Relaxed structures: F-43m InP(100) on P4/nmm ThOTe(001)

2 cells of InP(100) on 2 of ThOTe(001), with [001] along [110]; the film is strained by −0.8% and −0.8% in the plane and +0.9% along its normal. The learned potential PET-MAD placed the film on the substrate, for up to three pairs of terminations. DFT then relaxed up to 6 Å on each side of the interface, with the rest of the substrate held and the rest of the film rigid, and the same atoms of each slab alone.

The interface (16 In, 12 O, 16 P, 12 Te and 12 Th atoms), relaxed in r2SCAN+rVV10:
68
Lattice="4.1307 4.1307 0 -4.1307 4.1307 0 0 0 60.48" pbc="T T F"
Te -2.068 4.131 7.913
Te 2.063 4.131 7.913
Th -0.004 2.065 9.464
Th -0.004 6.196 9.464
O 0 -0.001 10.705
O -2.066 2.066 10.706
O 2.065 2.066 10.706
O 0 4.13 10.705
Th -2.068 4.132 11.974
Th 2.063 4.132 11.974
Te 0 2.065 13.441
Te 0 6.196 13.441
Te -2.065 4.131 15.569
Te 2.065 4.131 15.569
Th 0 2.065 17.058
Th 0 6.196 17.058
O 0 0 18.339
O -2.065 2.065 18.339
O 2.065 2.065 18.339
O 0 4.131 18.339
Th -2.065 4.131 19.619
Th 2.065 4.131 19.619
Te 0 2.065 21.108
Te 0 6.196 21.108
Te -2.065 4.131 23.236
Te 2.065 4.131 23.236
Th 0.002 2.065 24.717
Th -0.003 6.196 24.717
O 0 0 25.993
O -2.065 2.065 25.986
O 2.066 2.065 26.008
O 0 4.13 25.993
Th -2.066 4.12 27.267
Th 2.065 4.141 27.267
Te 0.023 2.065 28.777
Te -0.023 6.196 28.777
In 2.065 6.195 31.044
P 2.065 3.803 31.384
P -2.066 4.456 31.383
In -0.001 4.129 32.928
In 0 8.26 32.928
P -0.013 2.064 34.431
P 0.011 6.195 34.43
In 2.064 2.064 35.913
In 2.064 6.194 35.913
P -2.066 4.129 37.398
P 2.064 4.129 37.398
In -0.001 4.129 38.883
In 4.13 4.129 38.883
P -0.001 2.064 40.368
P -0.001 6.194 40.368
In 2.064 2.064 41.853
In 2.064 6.194 41.853
P -2.066 4.129 43.338
P 2.064 4.129 43.338
In -0.001 4.129 44.822
In 4.13 4.129 44.822
P -0.001 2.064 46.307
P -0.001 6.194 46.307
In 2.064 2.064 47.792
In 2.064 6.194 47.792
P -2.064 4.136 49.268
P 2.066 4.121 49.268
In 0 0.001 50.767
In 0.001 4.132 50.768
P -0.307 2.067 52.332
P 0.325 6.199 52.333
In -2.055 6.187 52.563

The strained slab of F-43m InP(100) alone (16 In and 16 P atoms), relaxed in r2SCAN+rVV10:
32
Lattice="4.1307 4.1307 0 -4.1307 4.1307 0 0 0 34.56" pbc="T T F"
In 2.062 6.193 6.517
P 2.062 3.82 6.783
P -2.069 4.436 6.783
In -0.003 4.127 8.357
In 4.127 4.127 8.357
P -0.008 2.062 9.856
P 0.002 6.193 9.856
In 2.062 2.062 11.338
In 2.062 6.193 11.338
P -2.068 4.128 12.822
P 2.062 4.128 12.822
In -0.003 4.128 14.307
In 4.128 4.128 14.307
P -0.003 2.062 15.792
P -0.003 6.193 15.792
In 2.062 2.062 17.277
In 2.062 6.193 17.277
P -2.068 4.128 18.762
P 2.062 4.128 18.762
In -0.003 4.128 20.246
In 4.128 4.128 20.246
P -0.003 2.062 21.731
P -0.003 6.193 21.731
In 2.062 2.062 23.216
In 2.062 6.193 23.216
P -2.066 4.135 24.692
P 2.063 4.12 24.692
In 0 4.13 26.192
In 4.129 4.131 26.191
P -0.309 2.066 27.756
P 0.323 6.198 27.757
In -2.057 6.186 27.987

The interface (16 In, 12 O, 16 P, 12 Te and 12 Th atoms), relaxed in r2SCAN+rVV10:
68
Lattice="4.1307 4.1307 0 -4.1307 4.1307 0 0 0 60.48" pbc="T T F"
Te -2.068 4.131 7.023
Te 2.063 4.131 7.023
Th -0.004 2.065 8.574
Th -0.004 6.196 8.574
O 0 -0.001 9.815
O -2.066 2.066 9.816
O 2.065 2.066 9.816
O 0 4.13 9.815
Th -2.068 4.132 11.083
Th 2.063 4.132 11.083
Te 0 2.065 12.551
Te 0 6.196 12.551
Te -2.065 4.131 14.679
Te 2.065 4.131 14.679
Th 0 2.065 16.168
Th 0 6.196 16.168
O 0 0 17.448
O -2.065 2.065 17.448
O 2.065 2.065 17.448
O 0 4.131 17.448
Th -2.065 4.131 18.729
Th 2.065 4.131 18.729
Te 0 2.065 20.218
Te 0 6.196 20.218
Te -2.065 4.131 22.345
Te 2.065 4.131 22.345
Th 0.001 2.071 23.827
Th 0 6.201 23.827
O -2.066 2.087 25.103
O -4.117 4.141 25.105
O -0.015 4.141 25.105
O -2.066 6.191 25.114
Th -2.066 4.137 26.304
Th 2.065 4.146 26.454
Te -0.01 2.083 27.919
Te 0.009 6.213 27.919
P 2.065 4.496 29.605
In 0.368 3.189 30.891
In -0.369 7.319 30.892
P 0.075 1.171 32.377
P -0.078 5.301 32.377
In 2.064 5.442 33.815
In -2.067 5.43 33.923
P -2.067 3.366 35.356
P 2.064 3.366 35.356
In -0.002 3.366 36.841
In -0.002 7.497 36.841
P -0.002 1.301 38.326
P -0.002 5.431 38.326
In -2.067 5.431 39.811
In 2.064 5.431 39.811
P -2.067 3.366 41.296
P 2.064 3.366 41.296
In -0.002 3.366 42.78
In -0.002 7.497 42.78
P -0.002 1.301 44.265
P -0.002 5.431 44.265
In -2.067 5.431 45.75
In 2.064 5.431 45.75
P -2.067 3.366 47.235
P 2.064 3.366 47.235
In 0.02 3.372 48.72
In -0.023 7.502 48.721
P -0.003 1.306 50.23
P 0.003 5.434 50.227
In -2.063 4.969 51.647
In 2.064 5.901 51.656
P -2.079 3.374 53.481

The strained slab of F-43m InP(100) alone (16 In and 16 P atoms), relaxed in r2SCAN+rVV10:
32
Lattice="4.1307 4.1307 0 -4.1307 4.1307 0 0 0 38.4" pbc="T T F"
P 2.067 3.308 7.022
In 0.471 3.559 8.83
In -0.47 7.689 8.832
P -0.015 1.483 10.271
P 0.017 5.613 10.271
In -2.064 5.567 11.763
In 2.066 5.598 11.785
P -2.064 3.519 13.258
P 2.066 3.519 13.258
In 0.001 3.519 14.742
In 0.001 7.649 14.742
P 0.001 1.453 16.227
P 0.001 5.584 16.227
In -2.064 5.584 17.712
In 2.066 5.584 17.712
P -2.064 3.519 19.197
P 2.066 3.519 19.197
In 0.001 3.519 20.682
In 0.001 7.649 20.682
P 0.001 1.453 22.166
P 0.001 5.584 22.166
In -2.064 5.584 23.651
In 2.066 5.584 23.651
P -2.064 3.519 25.136
P 2.066 3.519 25.136
In 0.022 3.525 26.621
In -0.021 7.654 26.623
P -0.001 1.459 28.131
P 0.005 5.587 28.128
In -2.06 5.121 29.549
In 2.067 6.054 29.557
P -2.077 3.527 31.383
